Relaxed surfaces of Mg2SSe (P-6m2)

Miller indices refer to the conventional cell with roughly a = 3.8 Å, c = 6.2 Å. A slab's termination, or an adsorbate's site, needn't be the most stable one. Unless it was free, the lattice is the bulk crystal's, which may come from another functional.

A (11-24) slab (18 Mg, 9 S and 9 Se atoms), relaxed in r2SCAN+rVV10:
36
Lattice="6.4679 0 0 0 9.7537 0 0 0 23.9941" pbc="T T F"
Se 0.91 3.575 7.009
S 5.581 8.373 7.197
Mg 6.346 1.008 7.375
Mg 0.089 5.986 7.442
Se 4.204 2.022 8.276
Mg 2.969 4.348 8.446
S 2.204 6.868 8.417
Mg 3.486 9.067 8.406
Mg 6.395 3.118 9.525
Se 1.171 0.617 9.561
S 5.315 5.465 9.569
Mg 0.067 7.948 9.571
Mg 3.21 6.42 10.744
Mg 3.294 1.647 10.782
S 2.125 4.02 10.816
Se 4.347 8.925 10.85
Mg 0.017 0.227 12.038
S 5.396 2.605 11.997
Mg 0.017 4.984 11.957
Se 1.083 7.482 11.997
Se 4.347 6.04 13.144
S 2.125 1.191 13.178
Mg 3.294 3.563 13.212
Mg 3.21 8.545 13.25
Se 1.171 4.594 14.433
Mg 0.067 7.017 14.423
S 5.315 9.5 14.425
Mg 6.395 2.093 14.469
Mg 2.969 0.862 15.548
Mg 3.486 5.898 15.588
S 2.204 8.096 15.577
Se 4.204 3.188 15.718
Mg 6.346 4.203 16.619
Mg 0.089 8.978 16.552
S 5.581 6.591 16.797
Se 0.91 1.636 16.986

A (10-12) slab (14 Mg, 7 S and 7 Se atoms), relaxed in r2SCAN+rVV10 with the first 12 atoms held:
28
Lattice="3.7343 0 0 0 9.0106 0 0 0 28.5801" pbc="T T F"
S 1.867 3.594 11.663
Mg 0 5.429 12.007
Mg 1.867 0.985 12.07
Se 1.867 7.326 12.414
S 0 1.273 13.915
Mg 1.867 3.108 14.259
Mg 0 7.674 14.321
Se 0 5.004 14.665
S 1.867 7.962 16.166
Mg 0 0.787 16.51
Mg 1.867 5.353 16.573
Se 1.867 2.683 16.917
S 1.867 8.131 7.242
Mg 0 0.76 7.559
Se 1.867 3.014 7.7
Mg 1.867 5.634 7.805
S 0 5.905 9.44
Mg 0 3.287 9.7
Mg 1.867 7.837 9.758
Se 0 0.682 10.193
S 0 5.621 18.402
Mg 0 3.066 18.888
Mg 1.867 7.365 18.859
Se 0 0.34 19.148
S 1.867 3.282 20.745
Mg 1.867 0.73 20.843
Mg 0 5.365 20.984
Se 1.867 7.096 21.512

A (10-11) slab (20 Mg, 10 S and 10 Se atoms), relaxed in r2SCAN+rVV10 with the first 18 atoms held:
40
Lattice="7.3008 0 0 -1.91 7.2201 0 0 0 28.6925" pbc="T T F"
Mg 4.791 3.199 11.432
Mg 3.836 6.809 11.432
S 3.481 0.921 11.691
S 2.526 4.531 11.691
Mg 1.215 0.322 12.909
Mg 0.26 3.932 12.909
Se 5.221 3.313 14.087
Se 4.266 6.923 14.087
Mg 3.836 1.015 14.306
Mg 2.881 4.625 14.306
S 1.571 2.347 14.566
S 0.616 5.957 14.566
Mg 6.606 1.748 15.784
Mg 5.651 5.358 15.784
Se 4.266 1.129 16.961
Se 3.311 4.739 16.961
Mg 1.926 2.441 17.181
Mg 0.971 6.051 17.181
Mg 3.917 0.998 7.827
Se 1.605 0.408 8.175
Se 0.731 4.055 8.16
Mg 5.739 5.28 8.632
Mg 6.741 1.88 8.787
S 4.464 3.096 8.801
S 3.601 6.76 8.791
Mg 1.2 5.972 9.943
Mg 2.117 2.619 9.963
Se -1.131 5.493 11.222
Se -0.131 1.897 11.296
S 0.653 0.173 17.4
S -0.327 3.775 17.352
Mg 4.747 3.082 18.693
Mg 3.736 6.902 18.699
Mg 0.063 3.777 19.828
Mg 0.931 0.335 19.952
Se 2.387 2.494 19.992
Se 1.277 6.171 19.99
S 6.132 1.633 20.264
S 5.171 5.244 20.251
Mg 3.007 4.688 20.904

A (20-23) slab (32 Mg, 16 S and 16 Se atoms), relaxed in r2SCAN+rVV10 with the first 24 atoms held:
64
Lattice="7.4685 0 0 1.8671 15.8604 0 0 0 24.5534" pbc="T T F"
Se 3.734 15.045 10.438
Se 7.469 15.045 10.438
Mg 3.734 8.72 10.998
Mg 7.469 8.72 10.998
S 3.734 2.325 11.504
S 7.469 2.325 11.504
Mg 1.867 4.191 11.584
Mg 5.601 4.191 11.584
Se 3.734 6.125 11.717
Se 7.469 6.125 11.717
Mg 1.867 15.661 12.277
Mg 5.601 15.661 12.277
S 1.867 9.266 12.783
S 5.601 9.266 12.783
Mg 3.734 11.132 12.863
Mg 7.469 11.132 12.863
Se 1.867 13.067 12.996
Se 5.601 13.067 12.996
Mg 1.867 6.741 13.556
Mg 5.601 6.741 13.556
S 1.867 0.347 14.062
S 5.601 0.347 14.062
Mg 3.734 2.213 14.142
Mg 7.469 2.213 14.142
Se 3.734 0.869 7.61
Se 7.469 1.022 7.75
Mg 7.467 3.432 7.778
S 5.602 12.942 7.767
S 1.867 13.107 7.76
Mg 3.838 14.705 7.831
Mg 7.366 14.706 7.832
Mg 5.6 10.715 8.722
Mg 1.868 10.793 8.668
S 1.854 4.458 8.88
S 5.614 4.457 8.884
Se 1.875 8.2 8.956
Se 5.594 8.164 8.969
Mg 3.729 6.158 9.06
Mg 7.477 6.234 9.166
Mg 2.017 1.647 9.501
Mg 5.452 1.65 9.501
S 3.721 11.206 10.294
S 7.481 11.202 10.293
Mg 1.868 13.206 10.295
Mg 5.601 13.162 10.326
Se 1.874 4.171 14.22
Se 5.594 4.175 14.221
Mg 3.604 13.824 14.984
Mg 7.599 13.823 14.984
Mg 5.598 9.153 15.302
S 3.733 7.2 15.411
S 7.468 7.233 15.398
Mg 1.875 9.082 15.395
Se 3.689 10.924 15.732
Se 7.517 10.924 15.728
Mg 3.733 4.691 15.912
Mg 7.47 4.775 15.868
Mg 1.758 0.572 16.602
Mg 5.71 0.572 16.601
S 5.602 14.392 16.59
S 1.867 14.574 16.677
Mg 5.605 12.078 16.81
Se 3.734 2.267 16.869
Se 7.468 2.46 16.912
